Relaxed surfaces of SmScS2Se (Pna21)

Miller indices refer to the conventional cell with roughly a = 7.2 Å, b = 6.6 Å, c = 9.6 Å. A slab's termination, or an adsorbate's site, needn't be the most stable one. Unless it was free, the lattice is the bulk crystal's, which may come from another functional.

A (110) slab (24 S, 12 Sc, 12 Se and 12 Sm atoms), relaxed in r2SCAN:
60
Lattice="9.5399 0 0 0 9.7935 0 0 0 30.2165" pbc="T T F"
Se 4.142 2.391 7.682
S 0.656 2.382 7.836
Sm 2.34 4.533 8.506
Sm 2.343 0.568 8.871
S 2.363 7.473 8.973
Se 8.979 5.207 9.466
S 5.199 5.181 9.581
S 7.129 1.825 9.79
Sc 9.381 2.667 10.136
Sc 4.903 2.749 10.153
Sc 4.668 7.451 10.266
Sc 0.08 7.503 10.401
S 2.37 3.183 10.783
S 7.134 7.922 10.881
S 0.488 0.152 10.952
Se 4.24 0.171 11.019
Sm 7.055 5.289 11.954
Sm 7.11 0.647 12.234
Se 4.08 6.632 12.628
S 0.658 6.666 12.644
S 5.364 3.131 12.699
Se 8.929 3.186 12.759
Sm 2.279 9.149 13.118
Sm 2.295 4.37 13.298
S 2.376 1.819 14.304
Se 8.918 9.54 14.406
S 5.401 9.576 14.43
S 7.137 6.286 14.599
Sc 4.79 2.195 15.003
Sc 0.007 7 15.085
Sc 4.777 7.199 15.132
Sc 0.02 2.21 15.214
S 2.367 7.912 15.618
S 0.631 4.622 15.787
Se 4.148 4.659 15.811
S 7.146 2.586 15.913
Sm 7.065 0.035 16.918
Sm 7.049 5.05 17.098
Se 4.16 1.22 17.458
S 0.594 1.275 17.518
S 5.428 7.532 17.572
Se 8.85 7.566 17.589
Sm 2.34 3.759 17.982
Sm 2.285 8.909 18.263
Se 9.01 4.235 19.197
S 5.258 4.254 19.265
S 2.364 6.277 19.336
S 7.14 1.222 19.434
Sc 4.85 6.696 19.816
Sc 9.438 6.748 19.951
Sc 0.133 1.657 20.063
Sc 4.611 1.738 20.081
S 2.359 2.58 20.427
S 0.429 9.018 20.635
Se 4.209 8.992 20.751
S 7.133 6.726 21.244
Sm 7.113 3.837 21.345
Sm 7.11 9.666 21.711
S 5.426 2.024 22.38
Se 8.912 2.014 22.534

A (100) slab (16 S, 8 Sc, 8 Se and 8 Sm atoms), relaxed in r2SCAN:
40
Lattice="6.5682 0 0 0 9.5399 0 0 0 29.0269" pbc="T T F"
Se 5.594 5.082 7.779
S 5.587 9.319 7.972
S 2.441 7.198 8.473
Sm 6.277 2.412 8.755
S 3.656 2.401 9.118
Sc 3.365 4.982 9.088
Sc 3.482 9.347 9.193
Sm 6.537 7.225 9.651
S 1.202 4.209 10.423
Se 1.209 0.589 10.471
Se 4.407 5.415 11.39
S 4.468 8.892 11.408
Sm 3.067 2.477 11.93
S 0.91 7.167 12.338
Sc 0.108 4.79 12.623
Sc 6.533 9.498 12.737
S 5.695 2.396 12.9
Sm 3.416 7.241 13.51
S 2.123 4.16 14.031
Se 2.176 0.635 14.054
Se 5.46 5.405 14.973
S 5.407 8.93 14.996
Sm 0.132 2.471 15.517
S 2.411 7.166 16.127
Sc 3.249 4.728 16.29
Sc 3.392 0.02 16.404
S 4.194 2.397 16.689
Sm 6.351 7.247 17.097
Se 1.123 0.645 17.637
S 1.184 4.122 17.619
Se 4.493 5.358 18.556
S 4.486 8.979 18.604
Sm 3.253 2.456 19.376
Sc 0.198 4.577 19.834
Sc 0.081 0.212 19.939
S 0.372 7.171 19.909
Sm 2.992 7.182 20.272
S 5.726 2.428 20.554
S 2.303 4.549 21.055
Se 2.31 0.312 21.248

A (112) slab (24 S, 12 Sc, 12 Se and 12 Sm atoms), relaxed in r2SCAN with the first 20 atoms held:
60
Lattice="9.7935 0 0 -0.9832 13.6366 0 0 0 25.0534" pbc="T T F"
S 5.308 10.038 11.138
S 1.277 0.552 11.288
S 2.145 7.407 11.251
S 6.24 2.935 11.417
Se 9.055 5.29 11.585
Sm 8.852 2.201 12.033
Sm 3.733 2.025 12.206
Sc 1.797 5.235 12.533
Sc 1.223 12.106 12.481
S 3.626 12.951 12.499
Sc 6.604 5.164 12.603
Se 8.566 11.086 12.586
Sc 6.03 12.035 12.551
Sm -0.311 8.294 12.743
Sm 4.363 8.118 12.916
S 4.202 5.163 13.448
S 6.976 7.486 13.637
Se 2.177 9.907 13.741
Se 1.245 2.988 13.839
S 7.908 0.383 13.915
S -0.172 13.435 7.701
S 5.969 4.355 7.851
S 0.999 6.258 7.974
Se 3.766 8.508 7.987
S 6.347 11.046 7.991
Sm 3.649 5.689 8.823
Sm 8.319 5.575 8.911
Se 4.19 1.008 9.025
Sc 1.503 1.57 9.062
Sc 6.506 2.271 9.073
S 8.993 2.841 9.122
Sc 1.382 8.451 9.14
Sc 6.116 8.94 9.138
Sm 8.654 11.755 9.458
Sm 4.132 11.93 9.501
S 8.652 8.611 9.621
S 1.561 10.897 10.117
Se 6.541 13.53 10.37
S 2.49 3.802 10.477
Se 5.765 6.606 10.493
S 7.417 3.801 14.58
S 0.949 6.638 14.551
S 5.698 10.571 14.618
S 0.855 13.161 14.902
Se 4.589 1.769 15.393
Sm 8.115 11.99 15.473
Sm 3.58 12.22 15.546
Sc 7.241 1.526 15.929
Sc 6.722 8.272 15.934
Se 4.15 7.636 15.984
Sc 1.715 8.899 16.045
S 8.956 9.398 15.958
Sc 1.973 1.909 16.058
Sm -0.232 4.682 16.133
Sm 4.878 4.817 16.067
S 9.445 2.033 16.988
S 2.416 4.145 17.075
Se 5.962 12.957 17.19
Se 7.264 6.092 17.293
S 2.456 10.693 17.356

A (010) slab (16 S, 8 Sc, 8 Se and 8 Sm atoms), relaxed in r2SCAN:
40
Lattice="7.2643 0 0 0 9.5399 0 0 0 27.6465" pbc="T T F"
Se 6.101 4.414 7.74
S 6.109 0.208 7.832
S 3.839 7.132 8.162
Sm 0.359 2.245 8.892
Sc 3.923 9.497 8.89
Sc 3.834 4.796 8.958
Sm 6.485 7.103 9.082
S 3.167 2.365 9.385
Se 1.375 8.945 10.023
S 1.362 5.362 10.056
S 4.948 5.337 11.084
Se 4.95 8.932 11.176
S 6.905 2.382 11.416
Sm 2.834 7.048 11.923
Sc 7.256 4.818 12.122
Sm 4.284 2.336 12.24
Sc 0.085 9.539 12.293
S 0.298 7.154 13.099
Se 2.27 4.143 13.311
S 2.266 0.69 13.368
S 5.898 0.69 14.279
Se 5.902 4.143 14.336
S 3.93 7.154 14.547
Sm 0.652 2.336 15.406
Sc 3.718 9.539 15.353
Sc 3.623 4.818 15.524
Sm 6.466 7.048 15.724
S 3.272 2.382 16.23
Se 1.318 8.932 16.47
S 1.316 5.337 16.563
S 4.994 5.362 17.59
Se 5.007 8.945 17.624
S 6.799 2.365 18.262
Sm 2.852 7.103 18.565
Sc 0.202 4.796 18.688
Sm 3.991 2.245 18.754
Sc 0.291 9.497 18.756
S 0.207 7.132 19.484
S 2.477 0.208 19.814
Se 2.469 4.414 19.907
